Relaxed structures: P4/mmm FeNi(100) on Pnma MoO3(100)

3 cells of FeNi(100) on 2 of MoO3(100), with [001] along [010]; the film is strained by +4.3% and +4.1% in the plane and −4.6% along its normal. The learned potential PET-MAD placed the film on the substrate, for up to three pairs of terminations. DFT then relaxed up to 6 Å on each side of the interface, with the rest of the substrate held and the rest of the film rigid, and the same atoms of each slab alone.

The interface (15 Fe, 12 Mo, 15 Ni and 36 O atoms), relaxed in r2SCAN+rVV10:
78
Lattice="3.6869 0 0 0 7.8029 0 0 0 46.08" pbc="T T F"
O 0.919 0.112 7.033
O 0.919 4.014 7.033
Mo 0.919 0.282 8.69
Mo 0.919 4.184 8.69
O 0.918 2.015 8.906
O 0.918 5.917 8.906
O 2.762 3.886 9.231
O 2.762 7.787 9.231
O 0.917 0.001 11.068
O 0.917 3.903 11.068
O 2.76 1.88 11.367
O 2.76 5.781 11.367
Mo 2.764 3.609 11.595
Mo 2.764 7.51 11.595
O 2.765 3.767 13.26
O 2.765 7.669 13.26
O 0.922 1.817 13.855
O 0.922 5.718 13.855
Mo 0.922 1.651 15.521
Mo 0.922 5.553 15.521
O 0.922 3.819 15.743
O 0.922 7.721 15.743
O 2.765 1.95 16.051
O 2.765 5.852 16.051
O 0.922 1.951 17.872
O 0.922 5.853 17.872
O 2.765 0.082 18.18
O 2.765 3.984 18.18
Mo 2.765 2.25 18.402
Mo 2.765 6.152 18.402
O 2.765 2.085 20.068
O 2.765 5.986 20.068
O 0.922 0.134 20.663
O 0.922 4.035 20.663
Mo 0.923 0.282 22.326
Mo 0.923 4.194 22.324
O 0.923 2.041 22.544
O 0.922 5.949 22.525
O 2.767 0.006 22.932
O 2.767 3.987 22.936
O 0.924 0.02 24.651
O 0.924 4.011 24.689
O 2.768 1.961 24.904
Mo 2.768 3.734 25.146
Mo 2.767 7.706 25.165
O 2.764 5.903 25.359
O 2.768 0.368 26.936
O 2.767 3.514 26.973
Fe 2.764 1.983 28.362
Fe 2.764 4.62 28.516
Fe 2.763 7.181 28.546
Ni 0.92 0.717 29.649
Ni 0.92 3.301 29.641
Ni 0.92 5.91 29.635
Fe 2.764 2.018 30.803
Fe 2.764 4.622 30.881
Fe 2.764 7.221 30.898
Ni 0.92 0.726 32.093
Ni 0.92 3.324 32.087
Ni 0.92 5.926 32.102
Fe 2.764 2.029 33.292
Fe 2.764 4.621 33.312
Fe 2.764 7.235 33.322
Ni 0.92 0.73 34.559
Ni 0.92 3.331 34.559
Ni 0.92 5.932 34.559
Fe 2.764 2.03 35.75
Fe 2.764 4.631 35.75
Fe 2.764 7.232 35.75
Ni 0.92 0.73 36.941
Ni 0.92 3.331 36.941
Ni 0.92 5.932 36.941
Fe 2.764 2.03 38.132
Fe 2.764 4.631 38.132
Fe 2.764 7.232 38.132
Ni 0.92 0.73 39.324
Ni 0.92 3.331 39.324
Ni 0.92 5.932 39.324

The strained slab of P4/mmm FeNi(100) alone (15 Fe and 15 Ni atoms), relaxed in r2SCAN+rVV10:
30
Lattice="3.6869 0 0 0 7.8029 0 0 0 24" pbc="T T F"
Fe 2.771 2.119 6.591
Fe 2.771 4.719 6.591
Fe 2.771 7.32 6.591
Ni 0.927 0.818 7.645
Ni 0.927 3.419 7.645
Ni 0.927 6.02 7.645
Fe 2.771 2.118 8.912
Fe 2.771 4.719 8.912
Fe 2.771 7.32 8.911
Ni 0.927 0.818 10.129
Ni 0.927 3.419 10.129
Ni 0.927 6.02 10.129
Fe 2.77 2.119 11.377
Fe 2.77 4.72 11.377
Fe 2.77 7.321 11.377
Ni 0.927 0.819 12.596
Ni 0.927 3.42 12.596
Ni 0.927 6.021 12.596
Fe 2.77 2.119 13.787
Fe 2.77 4.72 13.787
Fe 2.77 7.321 13.787
Ni 0.927 0.819 14.978
Ni 0.927 3.42 14.978
Ni 0.927 6.021 14.978
Fe 2.77 2.119 16.169
Fe 2.77 4.72 16.169
Fe 2.77 7.321 16.169
Ni 0.927 0.819 17.361
Ni 0.927 3.42 17.361
Ni 0.927 6.021 17.361

The interface (15 Fe, 12 Mo, 15 Ni and 36 O atoms), relaxed in r2SCAN+rVV10:
78
Lattice="3.6869 0 0 0 7.8029 0 0 0 44.8" pbc="T T F"
O 0.919 0.112 6.906
O 0.919 4.014 6.906
Mo 0.919 0.282 8.563
Mo 0.919 4.184 8.563
O 0.918 2.015 8.779
O 0.918 5.917 8.779
O 2.762 3.886 9.104
O 2.762 7.787 9.104
O 0.917 0.001 10.941
O 0.917 3.903 10.941
O 2.76 1.88 11.24
O 2.76 5.781 11.24
Mo 2.764 3.609 11.468
Mo 2.764 7.51 11.468
O 2.765 3.767 13.133
O 2.765 7.669 13.133
O 0.922 1.817 13.728
O 0.922 5.718 13.728
Mo 0.922 1.651 15.394
Mo 0.922 5.553 15.394
O 0.922 3.819 15.616
O 0.922 7.721 15.616
O 2.765 1.95 15.924
O 2.765 5.852 15.924
O 0.922 1.951 17.745
O 0.922 5.853 17.745
O 2.765 0.082 18.053
O 2.765 3.984 18.053
Mo 2.765 2.25 18.275
Mo 2.765 6.152 18.275
O 2.765 2.085 19.941
O 2.765 5.986 19.941
O 0.922 0.134 20.536
O 0.922 4.035 20.536
Mo 0.913 0.33 22.197
Mo 0.917 4.218 22.199
O 0.918 2.07 22.364
O 0.917 5.965 22.418
O 2.755 0.106 22.806
O 2.757 3.918 22.79
O 0.908 3.884 24.443
O 0.902 0.158 24.47
O 2.775 5.883 24.761
Mo 2.748 3.91 25.008
Mo 2.729 7.68 24.984
O 2.802 1.993 25.451
O 2.003 4.389 26.811
O 2.001 7.374 26.819
Ni 0.012 2.003 27.157
Ni 0.14 4.557 27.227
Ni 0.138 7.261 27.247
Fe 1.921 0.783 28.478
Fe 1.928 3.225 28.483
Fe 1.944 5.901 28.504
Ni 0.093 1.999 29.655
Ni 0.098 4.601 29.693
Ni 0.097 7.197 29.699
Fe 1.938 0.703 30.92
Fe 1.938 3.287 30.924
Fe 1.939 5.896 30.922
Ni 0.091 1.991 32.116
Ni 0.092 4.587 32.127
Ni 0.092 7.197 32.129
Fe 1.935 0.688 33.366
Fe 1.935 3.289 33.366
Fe 1.935 5.89 33.366
Ni 0.091 1.988 34.558
Ni 0.091 4.589 34.558
Ni 0.091 7.19 34.558
Fe 1.935 0.688 35.749
Fe 1.935 3.289 35.749
Fe 1.935 5.89 35.749
Ni 0.091 1.988 36.94
Ni 0.091 4.589 36.94
Ni 0.091 7.19 36.94
Fe 1.935 0.688 38.132
Fe 1.935 3.289 38.132
Fe 1.935 5.89 38.132

The strained slab of P4/mmm FeNi(100) alone (15 Fe and 15 Ni atoms), relaxed in r2SCAN+rVV10:
30
Lattice="3.6869 0 0 0 7.8029 0 0 0 24" pbc="T T F"
Ni 0.057 1.983 6.602
Ni 0.057 4.584 6.602
Ni 0.057 7.185 6.602
Fe 1.9 0.682 7.636
Fe 1.9 3.283 7.636
Fe 1.9 5.884 7.636
Ni 0.056 1.982 8.925
Ni 0.056 4.583 8.925
Ni 0.056 7.184 8.925
Fe 1.9 0.682 10.15
Fe 1.9 3.283 10.15
Fe 1.9 5.884 10.15
Ni 0.056 1.983 11.358
Ni 0.056 4.584 11.358
Ni 0.056 7.185 11.358
Fe 1.9 0.683 12.596
Fe 1.9 3.284 12.596
Fe 1.9 5.885 12.596
Ni 0.056 1.983 13.787
Ni 0.056 4.584 13.787
Ni 0.056 7.185 13.787
Fe 1.9 0.683 14.978
Fe 1.9 3.284 14.978
Fe 1.9 5.885 14.978
Ni 0.056 1.983 16.169
Ni 0.056 4.584 16.169
Ni 0.056 7.185 16.169
Fe 1.9 0.683 17.361
Fe 1.9 3.284 17.361
Fe 1.9 5.885 17.361
